Relaxed surfaces of BiOS (Cmce)

Miller indices refer to the conventional cell with roughly a = 13.2 Å, b = 5.7 Å, c = 5.7 Å. A slab's termination, or an adsorbate's site, needn't be the most stable one. Unless it was free, the lattice is the bulk crystal's, which may come from another functional.

A (201) slab (24 Bi, 24 O and 24 S atoms), relaxed in r2SCAN+rVV10:
72
Lattice="9.1512 0 0 3.6847 11.0137 0 0 0 28.4877" pbc="T T F"
S 5.026 7.137 7.886
S 7.008 7.496 8.341
Bi 7.961 0.529 8.845
Bi 9.754 5.646 8.762
O 1.739 3.883 8.925
O 3.586 9.67 8.984
S 9.094 10.217 9.023
Bi 4.131 4.915 9.138
O 0.875 1.107 9.225
S 7.106 4.491 9.182
O 2.545 6.448 9.232
Bi 5.772 10.266 9.217
S 9.426 8.558 10.232
S 7.346 2.816 10.369
Bi 3.13 8.129 10.509
Bi 1.52 2.603 10.689
O 2.777 0.565 11.014
O 3.758 3.287 10.974
O 4.705 6.031 10.963
Bi 6.766 7.023 11.028
O 5.565 8.974 10.952
Bi 4.931 1.361 11.337
S 9.269 5.42 11.385
S 11.225 10.884 11.469
S 10.749 6.307 12.506
S 8.938 0.798 12.644
Bi 4.251 4.735 12.835
Bi 6.029 10.23 12.881
O 5.524 2.598 13.171
O 7.344 8.204 13.189
O 8.211 10.966 13.203
O 6.388 5.352 13.307
Bi 7.688 3.547 13.495
Bi 9.517 9.047 13.544
S 1.651 3.365 13.784
S 3.48 8.87 13.79
S 1.996 1.538 14.704
S 3.852 7.047 14.697
Bi 6.966 6.87 14.944
Bi 5.11 1.356 14.992
O 10.095 10.565 15.181
O 7.274 2.305 15.317
O 8.271 4.951 15.284
O 9.139 7.713 15.298
Bi 10.453 5.687 15.607
Bi 8.547 0.168 15.652
S 3.861 4.105 15.844
S 5.734 9.61 15.982
S 5.258 5.033 17.019
S 7.213 10.497 17.103
Bi 7.867 3.542 17.151
O 9.04 1.616 17.514
O 10.021 4.338 17.474
O 10.918 6.943 17.536
Bi 9.717 8.894 17.46
O 11.778 9.886 17.524
Bi 2.127 2.3 17.798
Bi 4.202 7.788 17.979
S 5.452 2.087 18.119
S 7.057 7.359 18.256
S 5.692 0.412 19.306
O 2.772 3.796 19.263
Bi 10.711 5.651 19.27
O 4.787 9.469 19.256
Bi 12.352 11.002 19.349
S 7.389 5.7 19.464
O 3.745 6.247 19.504
O 1.908 1.02 19.563
Bi 4.838 4.374 19.643
Bi 6.728 10.271 19.725
S 9.475 8.421 20.147
S 11.457 8.779 20.602
